Relaxed surfaces of TaCuAu2Te4 (P-42m)

Miller indices refer to the conventional cell with roughly a = 6.2 Å, c = 6.0 Å. A slab's termination, or an adsorbate's site, needn't be the most stable one. Unless it was free, the lattice is the bulk crystal's, which may come from another functional.

A (100) slab (12 Au, 6 Cu, 6 Ta and 24 Te atoms), relaxed in r2SCAN+rVV10:
48
Lattice="8.5915 0 0 0.2324 8.5884 0 0 0 33.3702" pbc="T T F"
Au 0 0 7.814
Te 6.488 4.183 8.917
Te 2.336 4.406 8.917
Te 6.285 0.117 9.037
Te 2.539 8.471 9.037
Au 2.197 2.195 10.492
Cu 6.503 2.197 10.528
Ta 4.412 4.294 10.543
Cu 2.321 6.391 10.528
Au 6.627 6.393 10.492
Ta 0 0 10.577
Te 8.559 2.238 12.05
Te 0.265 6.35 12.05
Te 4.442 2.049 12.061
Te 4.382 6.54 12.061
Au 0 0 13.596
Au 4.412 4.294 13.6
Te 6.371 0.102 15.162
Te 6.634 4.194 15.159
Te 2.19 4.394 15.159
Te 2.453 8.487 15.162
Ta 0 0 16.688
Au 2.205 2.148 16.685
Cu 6.504 2.149 16.685
Ta 4.412 4.294 16.683
Cu 2.32 6.439 16.685
Au 6.619 6.44 16.685
Te 4.454 2.071 18.208
Te 8.551 2.224 18.211
Te 0.272 6.364 18.211
Te 4.37 6.517 18.208
Au 0 0 19.77
Au 4.412 4.294 19.775
Te 6.348 0.091 21.309
Te 6.648 4.201 21.321
Te 2.176 4.387 21.321
Te 2.476 8.497 21.309
Ta 0 0 22.827
Cu 6.552 2.147 22.842
Ta 4.412 4.294 22.793
Cu 2.272 6.441 22.842
Au 2.158 2.157 22.878
Au 6.666 6.431 22.878
Te 4.467 1.985 24.333
Te 4.357 6.603 24.333
Te 8.536 2.078 24.453
Te 0.288 6.51 24.453
Au 4.412 4.294 25.557

A (100) slab (6 Au, 3 Cu, 3 Ta and 12 Te atoms), relaxed in r2SCAN+rVV10 with the first 11 atoms held:
24
Lattice="5.9924 0 0 0 6.1567 0 0 0 31.8163" pbc="T T F"
Au 0 0 12.053
Te 1.623 1.525 13.607
Te 4.369 4.632 13.607
Ta 0 0 15.131
Cu 2.996 0 15.131
Au 0 3.078 15.131
Te 4.369 1.525 16.656
Te 1.623 4.632 16.656
Au 0 0 18.21
Te 1.623 1.525 19.763
Te 4.369 4.632 19.763
Te 1.517 1.393 7.414
Te 4.475 4.764 7.414
Au 0 3.078 8.924
Ta 0 0 9.046
Cu 2.996 0 8.992
Te 4.353 1.558 10.533
Te 1.639 4.598 10.533
Ta 0 0 21.263
Cu 2.996 0 21.294
Au 0 3.078 21.3
Te 4.301 1.578 22.827
Te 1.691 4.579 22.827
Au 0 0 24.057

A (001) slab (12 Au, 6 Cu, 6 Ta and 24 Te atoms), relaxed in r2SCAN+rVV10:
48
Lattice="8.7069 0 0 0 8.7069 0 0 0 32.8772" pbc="T T F"
Cu 0 0 7.838
Te 4.353 2.292 8.754
Te 4.353 6.414 8.754
Te 0 2.217 8.864
Te 0 6.49 8.864
Au 2.244 2.153 10.445
Au 6.463 2.153 10.445
Ta 4.353 4.353 10.428
Au 2.244 6.554 10.445
Au 6.463 6.554 10.445
Ta 0 0 10.499
Te 2.165 0 12.086
Te 6.542 0 12.086
Te 2.185 4.353 12.066
Te 6.522 4.353 12.066
Cu 0 0 13.447
Cu 4.353 4.353 13.421
Te 0 2.156 14.82
Te 4.353 2.203 14.807
Te 4.353 6.504 14.807
Te 0 6.551 14.82
Ta 0 0 16.444
Au 2.183 2.171 16.439
Au 6.524 2.171 16.439
Ta 4.353 4.353 16.433
Au 2.183 6.536 16.439
Au 6.524 6.536 16.439
Te 2.15 0 18.07
Te 6.557 0 18.07
Te 2.198 4.353 18.057
Te 6.509 4.353 18.057
Cu 4.353 4.353 19.43
Cu 0 0 19.456
Te 0 2.169 20.812
Te 4.353 2.188 20.791
Te 0 6.538 20.812
Te 4.353 6.519 20.791
Ta 0 0 22.45
Au 2.2 2.11 22.433
Au 6.507 2.11 22.433
Ta 4.353 4.353 22.378
Au 2.2 6.597 22.433
Au 6.507 6.597 22.433
Te 2.136 4.353 24.014
Te 6.57 4.353 24.014
Te 2.061 0 24.123
Te 6.646 0 24.123
Cu 4.353 4.353 25.04

A (110) slab (6 Au, 3 Cu, 3 Ta and 12 Te atoms), relaxed in r2SCAN+rVV10:
24
Lattice="5.9924 0 0 0 8.7069 0 0 0 27.9604" pbc="T T F"
Te 1.573 4.166 7.5
Au 0.094 6.32 7.77
Te 4.451 2.252 9.496
Cu 2.999 4.373 9.624
Ta 5.983 4.379 9.689
Te 4.282 6.613 9.664
Te 1.611 0.044 11.831
Au 5.949 2.213 11.765
Te 1.643 4.377 11.816
Au 0.002 6.55 11.782
Cu 2.993 0.032 13.98
Ta 5.988 0.043 13.98
Te 4.368 2.188 13.98
Te 4.379 6.586 13.98
Te 1.611 0.044 16.129
Te 1.643 4.377 16.144
Au 5.949 2.213 16.195
Au 0.002 6.55 16.179
Cu 2.999 4.373 18.337
Ta 5.983 4.379 18.271
Te 4.282 6.613 18.296
Te 4.451 2.252 18.464
Au 0.094 6.32 20.19
Te 1.573 4.166 20.46

A (111) slab (6 Au, 3 Cu, 3 Ta and 12 Te atoms), relaxed in r2SCAN+rVV10 with the first 8 atoms held:
24
Lattice="8.5915 0 0 4.1796 7.5064 0 0 0 23.7052" pbc="T T F"
Au 4.412 0.068 10.972
Au 2.206 3.821 10.972
Cu 6.502 3.821 10.972
Te 6.637 1.4 11.779
Te 4.452 5.117 11.779
Te 2.187 1.286 11.943
Te 8.552 5.026 11.909
Ta 4.412 2.593 12.733
Te 12.667 7.445 6.904
Cu 10.722 6.302 7.929
Au 8.563 2.331 7.954
Au 6.203 6.348 7.954
Te 4.397 0.059 8.244
Te 2.191 3.813 8.244
Te 6.319 3.714 8.445
Ta 8.557 5.03 9.204
Au 6.206 0.88 14.35
Au 3.787 4.994 14.35
Cu 2.504 1.471 14.506
Ta 0.306 0.18 14.671
Te 4.464 2.623 15.444
Te 8.958 2.619 15.515
Te 6.646 6.553 15.515
Te 11.129 6.541 16.131
